Relaxed structures: F-43m ZnS(110) on Fm-3m GeTe(110)

4 cells of ZnS(110) on 3 of GeTe(110), with [1-10] along [1-1-2]; the film is strained by −4.1% and −4.1% in the plane and +3.5% along its normal. The learned potential PET-MAD placed the film on the substrate, for up to three pairs of terminations. DFT then relaxed up to 6 Å on each side of the interface, with the rest of the substrate held and the rest of the film rigid, and the same atoms of each slab alone.

The interface (33 Ge, 40 S, 33 Te and 40 Zn atoms), relaxed in r2SCAN+rVV10:
146
Lattice="4.2036 5.9447 0 -8.4071 5.9447 0 0 0 56" pbc="T T F"
Te 0.003 2.885 7.052
Te -4.201 8.83 7.052
Te 0.002 8.83 7.052
Ge 0.003 0.172 7.345
Ge -4.2 6.117 7.345
Ge 0.003 6.117 7.345
Ge -2.098 3.04 8.939
Ge 2.106 3.04 8.939
Ge -2.098 8.985 8.939
Te -6.303 5.878 9.182
Te -2.099 5.878 9.182
Te 2.104 5.878 9.182
Te 0 2.919 11.382
Te -4.204 8.864 11.382
Te 0 8.864 11.382
Ge 0.002 0.193 11.465
Ge -4.202 6.138 11.465
Ge 0.002 6.138 11.465
Ge -2.102 2.972 13.418
Ge 2.102 2.972 13.418
Te -6.305 5.945 13.418
Te -2.102 5.945 13.418
Te 2.102 5.945 13.418
Ge -2.102 8.917 13.418
Ge 0 0 15.52
Te -4.204 2.972 15.52
Te 0 2.972 15.52
Ge -4.204 5.945 15.52
Ge 0 5.945 15.52
Te -4.204 8.917 15.52
Ge -2.102 2.972 17.622
Ge 2.102 2.972 17.622
Te -6.305 5.945 17.622
Te -2.102 5.945 17.622
Te 2.102 5.945 17.622
Ge -2.102 8.917 17.622
Ge 0 0 19.723
Te -4.204 2.972 19.723
Te 0 2.972 19.723
Ge -4.204 5.945 19.723
Ge 0 5.945 19.723
Te -4.204 8.917 19.723
Ge -2.102 2.972 21.825
Ge 2.102 2.972 21.825
Te -6.305 5.945 21.825
Te -2.102 5.945 21.825
Te 2.102 5.945 21.825
Ge -2.102 8.917 21.825
Te -4.162 2.993 23.848
Ge -4.183 5.737 23.779
Ge 0.025 5.708 23.818
Te -4.257 8.943 23.849
Ge -4.232 11.687 23.793
Te 0.01 2.987 23.879
Te -6.282 6.012 26.147
Te 2.067 5.952 26.05
Ge -2.156 8.805 26.074
Ge -2.187 2.834 26.186
Te -2.117 5.953 26.168
Ge -6.274 8.845 26.382
Te -0.131 8.912 27.916
Ge -4.2 11.676 27.939
Ge -4.222 5.665 28.009
Ge 0.006 5.751 28.029
Te -4.055 8.954 28.062
Te -0.061 3.032 28.308
S -7.641 6.233 30.923
S -1.381 6.302 30.883
Zn 0.641 2.562 31.027
S -5.633 9.252 31.007
S -3.418 3.3 31.061
Zn 2.981 5.443 31.533
Zn -3.368 5.478 31.47
Zn -1.24 8.441 31.505
Zn -0.486 5.612 32.931
S -0.363 3.336 32.996
Zn -6.797 5.671 32.99
Zn -4.753 8.634 33.007
Zn -2.546 2.71 33.086
S -4.622 6.354 33.111
S 1.676 6.36 33.111
S -2.548 9.317 33.104
Zn 0.567 2.677 35.009
S -3.567 3.365 35.044
S -7.759 6.335 35.007
S -1.43 6.309 34.977
Zn -1.534 8.592 35.047
S -5.663 9.304 35.033
Zn -3.61 5.644 35.059
Zn 2.68 5.634 35.056
Zn -2.582 2.669 36.995
S -0.414 3.365 36.994
Zn -6.786 5.641 36.995
Zn -0.48 5.641 36.995
S -4.618 6.338 36.994
S 1.688 6.337 36.994
Zn -4.684 8.614 36.995
S -2.516 9.31 36.994
Zn 0.571 2.669 38.96
S -3.567 3.365 38.96
Zn -3.633 5.641 38.96
Zn 2.672 5.641 38.96
S -7.77 6.338 38.96
S -1.465 6.338 38.96
Zn -1.531 8.614 38.96
S -5.669 9.31 38.96
Zn -2.582 2.669 40.926
S -0.414 3.365 40.926
Zn -6.786 5.641 40.926
Zn -0.48 5.641 40.926
S -4.618 6.338 40.926
S 1.688 6.337 40.926
Zn -4.684 8.614 40.926
S -2.516 9.31 40.926
Zn 0.571 2.669 42.892
S -3.567 3.365 42.891
Zn -3.633 5.641 42.892
Zn 2.672 5.641 42.892
S -7.77 6.338 42.891
S -1.465 6.338 42.891
Zn -1.531 8.614 42.892
S -5.669 9.31 42.891
Zn -2.565 2.66 44.82
Zn -6.769 5.633 44.82
Zn -0.464 5.633 44.82
Zn -4.667 8.605 44.82
S -0.392 3.353 44.882
S -4.596 6.325 44.882
S 1.71 6.325 44.882
S -2.494 9.298 44.882
S -3.57 3.372 46.771
S -7.774 6.344 46.771
S -1.469 6.344 46.771
S -5.672 9.316 46.771
Zn 0.557 2.683 46.92
Zn -3.647 5.655 46.92
Zn 2.658 5.655 46.92
Zn -1.545 8.628 46.92
Zn -2.268 2.448 48.349
Zn -6.472 5.42 48.349
Zn -0.166 5.42 48.349
Zn -4.37 8.393 48.349
S -0.314 3.296 48.956
S -4.518 6.269 48.956
S 1.787 6.269 48.956
S -2.416 9.241 48.956

The strained slab of F-43m ZnS(110) alone (40 S and 40 Zn atoms), relaxed in r2SCAN+rVV10:
80
Lattice="4.2036 5.9447 0 -8.4071 5.9447 0 0 0 32" pbc="T T F"
S -3.466 3.289 6.97
S -7.67 6.262 6.97
S -1.365 6.262 6.97
S -5.568 9.234 6.97
Zn 0.876 2.448 7.578
Zn -3.328 5.421 7.578
Zn 2.978 5.42 7.578
Zn -1.226 8.393 7.578
Zn -2.601 2.677 9.016
Zn -6.804 5.65 9.016
Zn -0.499 5.65 9.016
Zn -4.703 8.622 9.016
S -0.421 3.365 9.167
S -4.624 6.337 9.166
S 1.681 6.337 9.167
S -2.522 9.31 9.166
Zn 0.584 2.653 11.119
S -3.547 3.344 11.059
Zn -3.62 5.625 11.119
Zn 2.686 5.625 11.119
S -7.75 6.317 11.059
S -1.445 6.317 11.059
Zn -1.518 8.598 11.119
S -5.648 9.289 11.059
Zn -2.586 2.663 13.053
S -0.418 3.359 13.053
Zn -6.79 5.635 13.053
Zn -0.484 5.635 13.053
S -4.622 6.332 13.053
S 1.683 6.332 13.053
Zn -4.688 8.608 13.053
S -2.52 9.304 13.053
Zn 0.566 2.663 15.019
S -3.571 3.359 15.018
Zn -3.637 5.635 15.019
Zn 2.668 5.635 15.019
S -7.775 6.332 15.018
S -1.469 6.332 15.018
Zn -1.535 8.608 15.019
S -5.673 9.304 15.018
Zn -2.586 2.663 16.985
S -0.418 3.359 16.984
Zn -6.79 5.635 16.985
Zn -0.484 5.635 16.985
S -4.622 6.332 16.984
S 1.683 6.332 16.984
Zn -4.688 8.608 16.985
S -2.52 9.304 16.984
Zn 0.566 2.663 18.951
S -3.571 3.359 18.95
Zn -3.637 5.635 18.951
Zn 2.668 5.635 18.951
S -7.775 6.332 18.95
S -1.469 6.332 18.95
Zn -1.535 8.608 18.951
S -5.673 9.304 18.95
Zn -2.57 2.655 20.879
S -0.396 3.347 20.941
Zn -6.773 5.627 20.879
Zn -0.468 5.627 20.879
S -4.6 6.319 20.941
S 1.706 6.319 20.941
Zn -4.671 8.599 20.879
S -2.498 9.292 20.941
S -3.575 3.366 22.83
S -7.778 6.338 22.83
S -1.473 6.338 22.83
S -5.676 9.311 22.83
Zn 0.552 2.677 22.979
Zn -3.651 5.65 22.979
Zn 2.654 5.65 22.979
Zn -1.549 8.622 22.979
Zn -2.272 2.442 24.408
Zn -6.476 5.414 24.408
Zn -0.171 5.414 24.408
Zn -4.374 8.387 24.408
S -0.319 3.29 25.015
S -4.522 6.263 25.015
S 1.783 6.263 25.015
S -2.42 9.235 25.015
